Relaxed structures: PtRe on amorphous SiO2

The learned potential PET-MAD made the oxide and the electrode by melting and quenching. DFT then relaxed the atoms toward forces of 0.1 eV/Å.

A periodic stack of oxide and electrode (O68Pt41Re40Si34), relaxed in r2SCAN:
183
Lattice="10.5 0 0 0 10.5 0 0 0 26.4628" pbc="T T T"
O 2.252 3.288 0.023
Si 5.872 1.218 0.057
Si 2.729 7.411 0.182
O 6.993 7.856 0.228
O 2.271 5.856 0.307
O 4.468 1.929 0.379
Si 5.522 8.592 0.381
O 9.477 9.002 0.391
O 8.799 3.279 0.608
Si 3.238 2.664 1.118
Si 8.381 8.058 1.084
O 6.956 1.466 1.225
O 2.33 8.37 1.43
O 9.2 6.714 1.562
Si 8.31 2.177 1.758
O 2.303 1.641 1.939
O 5.185 8.784 1.943
O 9.405 1.024 2.14
O 3.827 3.763 2.165
O 7.851 8.752 2.436
Si 2.076 8.941 2.949
O 0.498 9.443 2.937
Si 6.346 8.912 3.02
Si 9.499 6.3 3.093
O 7.914 2.848 3.199
Si 10.078 0.222 3.416
Si 2.227 1.294 3.523
O 0.202 5.223 3.526
O 2.848 10.268 3.542
O 6.363 10.356 3.725
Si 3.991 3.699 3.781
O 8.107 5.787 3.758
O 2.657 7.71 3.856
O 6.052 7.714 4.027
O 0.692 1.237 4.057
O 5.473 3.184 4.147
O 10.113 7.381 4.214
O 3.002 2.496 4.31
O 3.746 5.201 4.367
Si 6.995 2.867 4.538
O 8.922 10.337 4.522
Si 3.219 6.64 4.949
Si 0.336 6.091 4.972
Si 7.363 10.466 5.008
Si 8.057 5.531 5.372
O 7.15 1.514 5.469
O 7.467 4.039 5.556
Si 6.018 7.747 5.639
O 1.776 6.228 5.681
O 9.613 5.553 5.947
O 4.42 7.318 5.867
O 6.754 9.242 5.979
O 7.069 6.59 6.082
Pt 9.689 3.734 7.778
Pt 5.722 3.939 7.808
Pt 0.948 1.732 8.255
Pt 1.841 4.31 8.399
Pt 5.518 0.531 8.483
Re 7.675 2.16 8.484
Re 3.572 2.324 8.58
Pt 2.776 10.319 8.577
Pt 7.199 8.928 8.723
Pt 9.299 0.121 8.816
Pt 6.037 6.355 8.975
Pt 0.592 8.72 8.985
Pt 8.891 6.903 9.257
Pt 2.383 6.744 9.424
Pt 4.584 8.559 9.391
Re 7.848 4.447 9.656
Re 4.142 4.728 9.732
Re 5.714 2.68 10.049
Re 10.375 4.795 10.034
Re 9.564 2.347 10.2
Re 1.973 2.643 10.521
Re 3.982 0.886 10.648
Re 0.768 0.431 10.672
Pt 7.333 0.623 10.674
Re 6.806 7.765 10.972
Pt 2.418 8.916 11.011
Re 9.114 8.957 10.987
Re 0.376 7.148 11.073
Re 6.095 5.079 11.441
Re 4.229 6.775 11.393
Pt 2.141 5.075 11.635
Re 8.584 6.111 11.832
Pt 7.714 3.065 12.065
Pt 4.077 3.164 12.105
Pt 4.801 9.291 12.129
Re 9.408 0.829 12.323
Pt 10.313 3.506 12.453
Pt 2.612 0.726 12.833
Pt 0.466 9.334 12.869
Pt 7.405 9.611 12.941
Pt 5.759 1.263 12.961
Pt 6.358 6.949 13.377
Pt 2.691 7.62 13.369
Pt 0.324 5.954 13.466
Pt 4.269 5.336 13.774
Pt 2.046 3.696 13.937
Re 8.359 4.831 14.079
Re 6.147 3.516 14.439
Re 8.767 7.46 14.372
Pt 8.382 2.012 14.478
Re 4.341 9.991 14.571
Pt 0.65 1.206 14.692
Re 3.747 2.024 14.908
Re 9.184 9.937 15.046
Pt 0.792 8.21 15.23
Re 10.259 3.614 15.337
Re 4.476 7.472 15.313
Re 6.719 8.886 15.375
Re 2.246 5.903 15.463
Re 6.108 1.104 15.662
Pt 6.743 6.106 15.886
Re 10.171 6.018 16.087
Pt 2.47 10.497 16.377
Pt 4.677 4.261 16.543
Re 7.685 3.688 16.581
Re 2.144 3.201 16.657
Re 9.438 1.401 16.867
Re 8.682 7.976 17.054
Re 2.637 8.031 17.241
Re 0.013 9.696 17.236
Re 4.183 1.768 17.301
Pt 4.876 9.623 17.266
Re 7.581 10.235 17.305
Re 4.631 6.751 17.608
Re 10.16 3.724 17.744
Re 2.333 5.47 17.749
Pt 6.608 2.053 18.104
Pt 8.421 5.636 18.116
Pt 1.098 1.556 18.264
Pt 0.392 7.194 18.345
Pt 6.763 7.764 18.667
O 3.756 9.644 20.324
O 3.797 1.989 20.488
O 5.105 4.479 20.506
O 8.322 0.302 20.587
O 5.448 7.209 20.661
O 10.434 8.993 20.76
O 6.293 2.198 20.999
Si 4.982 8.778 21.005
Si 3.392 0.544 21.126
O 6.059 10 21.145
Si 4.88 3.006 21.19
O 1.781 0.498 21.273
Si 6.997 0.803 21.4
Si 9.066 9.633 21.436
Si 5.394 5.762 21.489
Si 0.839 9.839 21.871
O 7.995 8.606 22.108
O 6.702 5.316 22.409
O 4.117 5.837 22.5
O 4.44 8.484 22.519
O 4.151 0.54 22.588
O 9.985 10.434 22.573
O 4.371 3.295 22.726
O 7.538 1.08 22.909
O 1.653 8.929 22.916
Si 4.584 9.752 23.51
Si 4.062 4.648 23.615
Si 7.406 8.528 23.643
O 6.173 9.602 23.932
Si 6.763 5.538 24.067
O 6.736 7.147 24.073
Si 7.894 1.565 24.401
O 8.899 2.835 24.41
O 2.638 4.692 24.379
O 8.792 8.667 24.457
Si 1.905 9.178 24.498
O 5.353 4.897 24.608
O 3.419 9.787 24.654
O 8 5.065 25.037
O 6.475 1.852 25.148
O 0.649 10.029 25.087
O 1.902 7.801 25.307
O 8.681 0.527 25.359
Si 9.586 9.707 25.405
Si 9.11 3.953 25.575
O 0.141 4.563 25.565
Si 1.776 4.644 25.779
O 4.326 7.641 26.301
O 5.616 10.127 26.34

A periodic stack of oxide and electrode (O68Pt41Re40Si34), relaxed in r2SCAN:
183
Lattice="10.5 0 0 0 10.5 0 0 0 27.1716" pbc="T T T"
O 1.411 6.42 0.005
O 3.444 0.581 0.16
O 2.603 4.054 0.448
O 10.02 8.152 0.924
O 5.084 9.101 0.862
Si 6.48 8.338 1.082
Si 0.464 6.876 1.254
O 7.703 9.372 1.287
Si 4.056 10.224 1.359
O 10.032 5.556 1.488
O 9.88 0.151 1.839
O 1.519 1.858 1.813
Si 2.321 3.294 1.864
Si 9.196 9.186 1.879
O 2.828 9.445 2.06
O 9.726 2.895 2.246
O 4.893 0.72 2.325
O 6.31 7.419 2.41
Si 0.052 1.489 2.451
O 3.718 3.046 2.605
Si 10.287 4.388 2.583
O 1.309 7.356 2.577
O 1.398 4.27 2.762
Si 2.557 8.243 3.114
O 3.801 7.195 3.167
O 9.04 8.502 3.349
Si 4.372 1.804 3.398
Si 5.287 7.571 3.662
O 9.696 4.98 3.92
O 0.188 1.112 4.037
O 5.588 2.478 4.218
O 3.338 1.048 4.355
O 5.223 9.018 4.46
O 8.259 2.359 4.575
O 2.414 8.998 4.554
O 7.222 4.684 4.778
Si 6.837 3.108 4.919
O 5.898 6.838 4.988
Si 8.876 8.391 4.961
Si 8.739 5.236 5.156
Si 2.965 10.327 5.363
Si 0.085 0.398 5.482
O 8.927 6.821 5.471
O 10.02 9.393 5.524
O 7.501 8.961 5.556
Si 5.998 8.361 5.855
O 1.578 0.363 6.087
Si 8.769 2.599 6.132
O 9.295 4.14 6.275
O 9.736 1.388 6.506
O 4.048 10.253 6.527
O 7.11 2.65 6.56
Pt 5.106 5.608 6.789
Pt 3.61 3.484 7.175
Pt 2.117 1.568 8.022
Pt 2.444 5.867 7.959
Pt 5.513 7.939 8.057
Re 6.126 2.979 8.422
Re 4.465 0.041 8.475
Pt 8.845 7.478 8.47
Pt 7.168 5.431 8.717
Pt 10.118 4.873 8.919
Pt 2.875 8.345 8.96
Re 4.572 4.909 9.096
Pt 0.489 9.844 9.119
Re 10.482 2.186 9.227
Re 7.137 9.198 9.58
Re 3.988 2.338 9.669
Re 1.995 3.928 9.719
Re 0.694 7.151 9.662
Re 8.263 3.286 9.88
Re 6.302 1.04 9.991
Re 2.706 0.109 10.302
Pt 8.802 0.65 10.334
Pt 5.683 6.681 10.542
Re 2.839 6.147 10.652
Re 4.819 9.233 10.653
Re 9.347 8.531 10.789
Re 8.55 6.131 10.919
Pt 5.77 3.699 11.33
Re 0.155 2.515 11.515
Re 0.443 5.113 11.489
Pt 0.405 10.25 11.808
Re 4.668 1.189 11.947
Re 3.124 3.389 11.945
Pt 7.103 8.485 12.092
Pt 1.079 7.62 12.226
Re 8.518 3.928 12.269
Re 2.911 9.402 12.532
Pt 7.284 1.494 12.552
Pt 4.316 7.243 12.731
Pt 2.045 1.351 12.933
Pt 6.831 5.87 12.972
Pt 2.4 5.493 13.349
Re 9.162 7.279 13.264
Pt 5.301 9.636 13.596
Re 8.844 9.973 13.576
Pt 4.825 4.439 13.918
Pt 9.535 2.193 13.977
Pt 10.438 4.784 14.073
Re 0.754 9.425 14.302
Pt 5.208 1.768 14.43
Pt 7.296 3.561 14.667
Pt 2.53 3.091 14.752
Re 7.335 8.37 14.961
Pt 3.16 10.433 15.043
Re 5.32 6.839 15.131
Pt 2.857 7.682 15.127
Re 8.304 5.869 15.216
Re 7.69 0.813 15.376
Re 0.713 1.208 15.497
Pt 0.117 7.149 15.485
Re 1.903 5.317 16.074
Re 5.613 10.159 16.145
Re 9.428 9.492 16.234
Re 4.297 4.016 16.446
Re 3.819 1.603 16.903
Pt 8.903 2.649 16.948
Re 1.524 9.319 16.854
Pt 10.015 5.021 17.039
Pt 6.528 5.24 17.013
Pt 6.209 2.407 17.192
Re 4.037 6.317 17.248
Re 8.38 7.357 17.226
Pt 1.587 2.978 17.295
Re 6.011 8.044 17.439
Re 10.467 0.77 17.771
Re 1.542 6.996 17.809
Pt 7.873 0.167 17.962
Pt 3.578 8.546 18.514
Pt 5.215 0.115 18.59
Pt 2.41 0.496 18.614
Pt 10.125 8.686 18.631
O 0.177 3.483 19.999
O 2.435 2.329 20.864
O 6.066 5.938 20.87
O 4.933 1.16 20.976
Si 0.836 2.414 21.086
O 0.202 0.915 21.188
Si 10.163 4.455 21.24
O 8.553 4.553 21.172
O 10.486 8.63 21.202
O 4.57 3.832 21.41
Si 3.909 2.389 21.489
O 0.227 5.966 21.522
Si 7.491 5.674 21.666
O 8.351 7.039 21.814
Si 9.95 7.302 22.015
Si 5.241 5.141 22.072
Si 0.115 10.048 22.055
O 0.374 3.42 22.323
Si 4.873 0.504 22.498
O 4.098 9.591 22.583
O 6.653 4.993 22.936
O 1.469 9.914 22.933
O 3.876 1.741 23
O 4.099 5.825 22.964
O 9.244 9.995 22.954
O 6.236 0.531 23.354
O 10.125 7.682 23.611
Si 2.829 9.35 23.594
O 2.731 7.784 23.965
Si 9.152 8.884 24.175
Si 3.79 6.615 24.347
O 10.339 1.805 24.359
O 7.746 8.135 24.463
O 5.184 7.294 24.832
O 3.162 10.162 24.938
Si 6.32 0.671 24.986
O 7.785 1.265 25.378
O 3.127 5.594 25.428
Si 6.436 8.122 25.424
O 9.579 9.841 25.436
Si 9.393 0.98 25.457
O 5.028 1.524 25.495
O 2.306 2.051 25.533
Si 0.755 2.51 25.564
O 6.101 9.696 25.601
O 0.848 4.134 25.733
Si 3.498 0.992 25.785
Si 1.996 5.061 26.48
O 10.241 1.742 26.67
O 6.76 7.502 26.891

A periodic stack of oxide and electrode (O68Pt41Re40Si34), relaxed in r2SCAN:
183
Lattice="10.5 0 0 0 10.5 0 0 0 27.6506" pbc="T T T"
Si 0.914 9.441 0.133
Si 2.382 5.197 0.212
O 0.28 7.97 0.174
O 0.12 2.038 0.34
Si 10.188 6.534 0.584
O 0.874 5.443 0.768
O 3.172 4.274 1.305
O 5.817 8.077 1.268
Si 3.251 2.638 1.375
O 0.748 10.275 1.513
Si 0.544 1.377 1.777
O 9.255 6.793 1.855
O 4.579 2.048 2.054
O 1.954 2.073 2.174
O 6.36 0.032 2.335
Si 6.171 8.918 2.603
O 9.883 1.578 2.884
Si 5.606 1.3 3.04
O 7.58 8.339 3.235
Si 8.772 7.213 3.324
O 4.78 8.749 3.467
O 6.534 2.482 3.648
O 8.13 5.9 4.003
O 10.174 7.519 4.154
O 4.856 0.62 4.316
O 2.397 10.245 4.313
Si 9.731 2.109 4.419
O 9.712 3.737 4.35
Si 3.956 9.767 4.446
O 3.877 4.027 4.647
O 1.598 5.492 4.87
Si 8.817 4.891 5.06
O 0.534 1.565 5.163
O 8.335 1.705 5.215
Si 6.999 2.68 5.204
Si 0.513 6.68 5.301
Si 3.038 5.136 5.526
Si 1.8 0.655 5.597
O 7.55 4.125 5.721
O 3.052 1.686 5.863
Si 4.036 2.919 5.88
O 3.942 9.042 5.905
O 9.81 5.792 6
O 3.741 6.501 5.968
O 5.607 2.532 6.079
O 1.451 7.705 6.128
Si 3.033 7.845 6.653
O 3.199 4.047 6.868
O 1.483 10.306 6.882
Pt 5.02 10.24 7.748
Pt 6.834 8.403 8.605
Pt 1.247 0.583 8.841
Pt 8.188 4.173 8.884
Pt 9.187 6.744 8.867
Pt 3.47 8.163 8.885
Re 2.75 3.781 8.97
Pt 5.584 3.643 9.131
Pt 1.473 6.273 9.052
Pt 9.278 9.471 9.121
Re 6.569 1.245 9.296
Re 3.861 1.486 9.416
Re 0.18 3.984 9.428
Pt 9.266 1.714 9.555
Re 6.501 6.048 9.562
Re 1.044 8.652 9.795
Re 4.079 5.772 10.033
Re 5.271 9.765 10.205
Re 1.693 2.17 10.908
Re 2.744 10.226 10.909
Re 9.468 5.486 11.082
Re 7.505 3.11 11.18
Re 3.907 3.454 11.208
Pt 8.093 7.84 11.181
Pt 7.772 10.457 11.212
Re 1.594 5 11.403
Pt 10.479 10.438 11.526
Re 5.523 1.349 11.63
Pt 2.83 7.599 11.613
Pt 5.466 7.699 11.628
Re 9.981 3.111 11.825
Re 6.855 5.493 11.968
Pt 0.192 7.635 12.037
Pt 4.355 5.54 12.796
Re 4.322 9.674 12.931
Pt 3.26 1.559 13.009
Re 5.837 3.373 13.18
Pt 8.414 1.518 13.362
Pt 6.888 9.102 13.532
Pt 1.698 9.394 13.549
Pt 0.662 1.576 13.578
Re 8.354 4.191 13.551
Re 0.183 5.318 13.624
Re 8.503 6.849 13.572
Pt 2.424 3.981 13.744
Re 9.496 9.503 13.998
Re 2.328 6.813 14.093
Pt 5.858 0.916 14.266
Re 4.7 7.755 14.603
Pt 6.446 5.758 14.888
Re 0.057 7.521 15.179
Pt 3.353 0.094 15.337
Pt 4.404 2.831 15.463
Pt 7.152 2.968 15.51
Re 8.033 0.164 15.685
Re 9.807 2.568 15.653
Re 3.787 5.373 15.659
Re 1.833 2.34 15.839
Pt 9.109 5.337 15.827
Re 7.814 7.929 15.806
Re 0.602 10.422 15.798
Re 1.277 4.933 16.092
Re 2.361 8.354 16.087
Re 5.753 9.483 16.18
Re 5.775 4.487 17.1
Re 5.415 7.03 17.1
Re 4.708 1.173 17.432
Re 9.468 0.955 17.583
Pt 0.116 6.935 17.692
Pt 3.245 3.659 17.831
Pt 2.801 6.49 17.804
Re 2.405 1.047 17.88
Pt 8.374 3.361 17.882
Pt 0.529 3.099 17.988
Pt 7.744 6.272 17.955
Pt 8.764 8.853 17.958
Pt 3.951 9.135 18.048
Pt 0.838 9.502 18.192
Pt 6.997 0.301 18.268
Pt 5.938 2.801 18.923
Pt 4.951 5.525 19.185
O 7.47 1.152 20.709
O 9.835 2.436 20.827
O 10.029 10.279 21.147
Si 9.057 1.079 21.283
O 0.041 7.616 21.273
O 0.544 4.857 21.445
Si 10.258 3.515 21.957
Si 10.275 8.988 22.136
Si 0.561 6.335 22.153
O 5.947 10.204 22.216
Si 6.87 1.038 22.281
O 2.034 6.718 22.736
O 8.443 1.103 22.804
O 8.939 4.039 22.775
O 0.61 2.622 23.025
O 8.885 8.849 22.958
O 3.83 8.646 23.073
O 1.117 9.131 23.087
O 6.048 2.07 23.24
O 10.012 6.306 23.4
Si 2.35 8.117 23.525
Si 5.182 9.447 23.452
Si 9.298 5.003 24.039
O 6.385 8.477 24.004
Si 7.965 8.852 24.277
O 4.723 0.155 24.454
Si 0.427 2.752 24.635
Si 5.32 1.667 24.658
O 10.479 4.289 24.904
O 7.992 5.363 24.908
O 7.947 10.315 24.948
O 4.253 2.797 25.069
O 2.37 7.863 25.132
O 1.784 2.226 25.295
O 9.782 1.89 25.367
O 8.595 7.849 25.362
O 6.302 1.548 25.938
Si 3.002 2.894 26.091
Si 8.104 6.492 26.075
Si 7.293 0.34 26.333
O 2.544 4.403 26.449
O 4.636 8.218 26.419
Si 3.071 7.965 26.598
O 0.182 10.283 26.615
Si 9.899 1.187 26.81
O 6.738 6.808 26.85
O 9.243 5.966 27.068
O 6.681 9.556 27.054
O 8.398 0.93 27.333
Si 5.963 8.152 27.319
O 2.469 9.232 27.406
O 3.274 2.109 27.48
O 2.975 6.655 27.543

A periodic stack of oxide and electrode (O68Pt41Re40Si34), relaxed in r2SCAN:
183
Lattice="10.5 0 0 0 10.5 0 0 0 26.8995" pbc="T T T"
O 6.602 4.936 0.229
Si 7.889 3.953 0.276
Si 5.051 5.334 0.517
O 0.662 2.76 0.663
O 3.194 1.955 0.798
O 9.251 4.687 0.754
O 9.32 9.515 1.173
O 7.67 2.723 1.315
O 1.262 5.251 1.309
Si 0.116 4.102 1.39
O 4.865 6.701 1.379
Si 3.865 7.97 1.381
O 4.457 4.171 1.467
Si 4.065 2.689 1.928
O 2.434 7.536 1.992
O 5.406 1.812 2.145
O 10.283 7.251 2.11
Si 1.226 6.532 2.305
O 4.491 9.145 2.296
Si 9.677 8.686 2.508
Si 6.889 2.232 2.633
O 10.345 3.851 2.981
O 3.137 2.811 3.249
O 8.276 8.643 3.323
O 7.743 1.066 3.423
O 0.315 9.322 3.468
O 6.689 3.419 3.74
O 7.563 6.099 3.734
O 1.256 5.939 3.825
O 1.036 1.234 3.906
Si 4.779 9.306 3.858
Si 7.378 7.664 4.212
O 5.233 0.309 4.269
Si 0.412 4.63 4.3
O 5.877 8.214 4.321
Si 2.144 2.315 4.407
Si 0.482 10.402 4.647
O 3.396 9.189 4.7
Si 8.186 0.919 4.996
O 1.391 3.59 5.066
O 9.655 5.088 5.221
Si 8.183 5.731 5.232
O 9.526 0.132 5.272
Si 6.875 3.267 5.344
O 3.008 1.455 5.471
O 8.247 2.426 5.59
O 8.046 7.307 5.699
Si 5.539 0.743 5.814
Si 3.011 10.345 5.792
O 7.067 0.143 5.938
O 5.642 2.367 5.923
O 1.425 10.008 5.934
O 7.11 4.735 5.984
O 4.412 10.445 6.72
Pt 8.163 9.822 8.107
Pt 0.609 4.868 8.482
Pt 9.132 6.611 8.482
Pt 1.268 7.551 8.501
Pt 6.686 4.852 8.611
Pt 2.91 3.543 8.808
Pt 5.324 2.514 9.01
Pt 5.433 10.28 9.021
Pt 6.634 7.665 9.082
Pt 10.144 0.836 9.309
Pt 3.896 8.034 9.265
Re 7.664 1.595 9.354
Re 8.965 3.776 9.593
Re 2.62 5.846 9.801
Re 9.825 8.797 9.822
Re 0.818 2.837 10.017
Re 5.09 5.866 10.401
Pt 1.766 9.374 10.524
Pt 3.098 1.266 10.586
Re 7.509 9.724 10.596
Re 8.104 6.051 10.718
Pt 4.158 3.569 11.203
Re 6.733 3.959 11.193
Pt 0.397 6.672 11.16
Re 6.06 1.381 11.348
Re 4.646 9.627 11.38
Re 8.7 1.98 11.652
Re 6.097 7.678 11.726
Re 10.03 10.369 11.777
Re 10.065 4.168 11.86
Re 3.08 7.335 11.905
Re 8.795 8.047 12.213
Pt 2.094 4.847 12.306
Pt 1.305 2.208 12.551
Pt 2.66 10.262 12.855
Re 4.864 5.667 13.031
Re 7.937 4.982 13.094
Re 0.828 8.431 13.112
Pt 7.634 10.467 13.17
Pt 6.825 2.615 13.713
Pt 3.972 3.066 13.701
Pt 5.07 0.472 13.824
Pt 10.358 6.045 13.778
Pt 7.011 7.242 14.047
Pt 4.606 8.276 14.029
Pt 9.53 2.873 14.139
Pt 0.332 0.328 14.255
Re 2.546 6.542 14.405
Re 9.176 8.678 14.658
Re 1.512 4.059 14.826
Re 2.674 1.387 15.192
Pt 6.578 4.857 15.337
Pt 2.296 9.132 15.338
Re 8.567 0.523 15.708
Re 6.544 9.341 15.704
Re 4.048 4.766 15.772
Re 5.244 2.281 15.925
Re 0.366 7.417 16.001
Re 9.82 4.762 16.141
Re 0.424 2.072 16.338
Re 7.981 2.93 16.371
Pt 8.209 7.007 16.437
Re 4.304 10.469 16.401
Re 3.927 7.221 16.507
Re 0.209 9.958 16.887
Re 2.724 3.013 17.094
Pt 1.933 5.492 17.159
Pt 6.66 0.887 17.654
Pt 5.852 5.739 17.74
Re 5.989 8.3 17.79
Re 8.402 9.375 17.826
Pt 1.961 8.012 17.982
Re 9.189 1.308 18.088
Re 10.229 6.466 18.184
Pt 0.32 3.71 18.424
Pt 8.291 4.675 18.353
Pt 4.217 1.653 18.512
Pt 1.246 1.107 18.739
Pt 3.995 9.453 18.7
Pt 7.859 7.239 19.28
Pt 10.343 8.993 19.298
O 5.399 4.432 19.915
Si 4.322 3.122 20.306
O 2.815 3.575 20.822
O 1.503 1.176 20.918
O 7.86 3.377 20.877
O 0.071 3.387 21.232
Si 6.389 4.056 21.19
Si 1.594 2.68 21.445
O 9.253 1.084 21.456
O 0.253 9.079 21.506
Si 9.137 2.714 21.645
O 5.313 2.928 21.695
O 8.856 6.939 21.897
O 6.672 5.396 22.086
Si 10.118 10.48 22.263
Si 9.84 8.08 22.509
Si 7.717 6.301 22.914
O 1.813 2.773 23.063
O 9.089 9.426 23.082
O 8.818 2.913 23.217
O 0.541 0.568 23.445
O 0.229 7.292 23.602
O 7.138 7.622 23.641
O 2.596 5.12 23.824
O 8.411 5.405 24.052
Si 1.686 3.84 24.23
Si 9.045 3.961 24.411
O 3.701 7.413 24.404
O 0.134 4.166 24.603
O 5.397 9.446 24.666
Si 6.725 8.48 24.94
O 1.487 9.11 24.939
Si 0.827 0.083 24.957
Si 3.068 6.063 25.035
Si 0.731 7.686 25.099
Si 4.509 8.323 25.46
O 2.352 3.437 25.65
O 8.247 3.392 25.697
O 1.686 6.571 25.748
O 9.946 0.073 25.787
O 1.808 1.005 25.791
O 5.867 7.476 25.909
O 7.768 9.256 25.854
O 4.117 5.432 26.09
O 9.97 7.913 26.08
Si 9.239 9.309 26.475
Si 1.978 2.297 26.714
O 3.666 8.618 26.803

A periodic stack of oxide and electrode (O68Pt41Re40Si34), relaxed in r2SCAN:
183
Lattice="10.5 0 0 0 10.5 0 0 0 27.2185" pbc="T T T"
O 1.337 1.939 0.228
Si 0.649 6.215 0.198
Si 0.368 3.247 0.445
O 7.179 10.009 0.621
O 4.62 8.194 0.692
O 0.822 4.735 0.864
O 0.786 9.908 0.873
Si 5.359 5.2 1.211
O 0.308 7.322 1.329
O 6.638 6.252 1.426
O 9.773 2.801 1.569
O 3.955 5.906 1.618
Si 0.962 8.681 1.941
Si 3.939 7.516 1.993
O 2.508 8.245 2.244
Si 7.231 9.97 2.221
O 5.961 4.202 2.394
O 5.71 -0.001 2.556
O 8.64 0.218 2.591
O 8.667 4.895 2.597
Si 7.139 5.329 2.701
Si 9.446 3.542 2.972
O 7.324 8.563 3.042
O 4.855 7.668 3.32
O 0.181 9.194 3.286
Si 9.88 0.069 3.652
O 0.531 1.252 3.734
O 0.341 3.84 3.748
Si 5.063 0.379 3.98
O 3.774 1.335 4.044
O 8.509 2.681 3.991
Si 6.344 7.662 3.976
O 6.92 6.15 4.063
O 6.33 1.151 4.642
Si 0.81 2.588 4.678
O 4.639 9.687 5.022
O 9.099 0.288 5.105
O 2.255 2.909 5.281
Si 8.764 1.894 5.411
O 6.432 8.122 5.546
Si 3.326 1.701 5.612
O 10.211 2.484 5.911
Si 6.164 1.456 6.227
O 2.584 0.555 6.387
O 4.73 2.212 6.364
Si 5.357 9.114 6.402
O 7.598 2.187 6.499
O 6.165 10.486 6.931
Pt 7.156 6.932 7.405
Pt 9.933 6.872 7.397
Pt 10.164 9.586 7.366
Pt 1.008 4.697 7.52
Pt 2.08 7.405 7.73
Pt 2.18 10.102 8.223
Pt 0.148 1.479 8.292
Pt 4.689 8.011 8.302
Pt 3.333 5.285 8.664
Re 8.604 8.363 9.05
Re 5.834 5.449 9.187
Re 8.474 5.785 9.287
Pt 4.295 0.459 9.381
Re 1.931 3.063 9.418
Pt 6.63 9.847 9.447
Pt 8.193 1.477 9.539
Pt 4.623 3.135 9.51
Re 0.615 8.496 9.541
Pt 9.848 3.638 9.618
Re 0.716 5.968 9.694
Re 7.157 3.639 10.309
Re 6.746 7.318 10.591
Pt 0.641 1.048 10.845
Pt 4.004 7.017 10.86
Re 2.513 9.494 10.871
Pt 8.923 9.979 11.148
Re 9.405 7.338 11.209
Re 3.114 1.793 11.278
Re 2.59 4.54 11.255
Re 5.671 1.571 11.415
Pt 5.282 9.412 11.59
Re 5.351 4.772 11.718
Pt 9.272 2.869 12.049
Re 0.147 5.019 12.003
Re 1.564 7.26 11.961
Pt 7.884 5.4 12.313
Re 7.779 8.177 12.967
Re 1.977 0.235 13.057
Pt 1.398 2.82 13.097
Re 5.642 6.99 13.082
Pt 10.478 9.007 13.1
Pt 7.207 0.2 13.168
Re 4.095 3.162 13.238
Pt 6.963 2.899 13.316
Pt 3.51 8.515 13.361
Re 4.458 0.624 13.514
Re 9.757 0.964 13.53
Pt 3.174 5.781 13.537
Re 9.757 6.648 13.913
Re 5.735 4.934 14.473
Pt 0.91 4.794 14.866
Re 1.581 7.613 14.877
Pt 5.64 9.248 15.022
Pt 8.47 4.435 15.101
Pt 8.682 9.444 15.127
Re 2.717 1.762 15.263
Pt 7.276 6.97 15.324
Re 8.142 1.631 15.397
Re 0.702 10.327 15.362
Pt 5.433 2.217 15.514
Re 3.512 4.224 15.701
Pt 0.126 2.372 15.844
Re 4.324 6.989 15.755
Re 3.112 9.523 15.848
Re 9.954 6.502 16.44
Re 6.822 10.477 16.83
Re 6.418 4.618 16.95
Re 2.018 6.342 16.964
Pt 9.496 0.335 17.402
Re 1.937 0.729 17.38
Pt 0.737 8.652 17.354
Pt 8.609 3.074 17.541
Pt 1.543 3.865 17.529
Re 3.858 2.556 17.573
Re 5.961 6.955 17.688
Pt 8.313 8.366 17.661
Re 6.312 2.039 17.966
Re 8.29 5.725 18.035
Pt 4.481 0.092 18.115
Pt 4.049 5.145 18.125
Pt 3.62 8.077 18.081
O 8.82 4.837 19.868
O 0.689 3.139 20.291
O 0.736 5.904 20.286
Si 10.394 4.533 20.514
O 1.937 0.717 21.3
O 1.945 8.357 21.347
Si 1.001 2.068 21.52
Si 8.164 4.925 21.482
Si 1.404 6.798 21.523
O 9.079 8.882 21.621
O 10.017 1.326 21.683
O 8.044 6.49 21.786
O 6.85 4.095 21.882
O 9.622 4.365 21.984
O 2.54 5.743 22.032
Si 1.826 9.804 22.162
Si 9.507 10.353 22.247
O 0.139 6.92 22.515
Si 9.127 7.495 22.492
O 1.764 3.12 22.594
O 4.301 3.849 22.778
O 8.097 0.165 22.945
Si 2.77 4.404 22.956
O 0.392 9.867 22.961
Si 5.866 3.566 23.112
O 6.2 1.987 23.379
O 2.855 9.917 23.407
Si 7.47 1.184 24.003
O 8.733 7.475 24.053
O 8.663 2.231 24.368
O 6.262 4.357 24.447
O 2.548 5.082 24.446
O 1.956 7.833 24.616
Si 2.371 9.41 24.882
Si 2.684 6.5 25.252
O 7.188 0.345 25.358
O 4.239 6.903 25.501
Si 8.738 7.061 25.623
O 1.264 10.382 25.581
O 6.125 8.595 25.813
Si 8.975 2.446 25.94
O 7.598 5.943 25.928
O 3.633 9.444 25.878
Si 6.781 4.546 25.962
O 10.188 3.472 26.196
O 10.086 6.384 26.208
Si 4.651 8.263 26.303
O 8.598 8.534 26.305
Si 7.323 9.538 26.327
O 7.638 3.242 26.478
O 9.571 1.022 26.575
O 2.097 6.425 26.749
Si 0.625 0.535 26.934
O 5.467 4.619 26.932
